Relaxed crystal structures

TiCo4Ga3 (R-3m), relaxed in r2SCAN:
{"group": "R-3m", "cell": {"a": 4.08, "c": 19.968}, "sites": [["Ga", "3a", 0, 0, 0], ["Ga", "6c", 0, 0, 0.2484], ["Co", "6c", 0, 0, 0.1239], ["Co", "6c", 0, 0, 0.3745], ["Ti", "3b", 0, 0, 0.5]]}
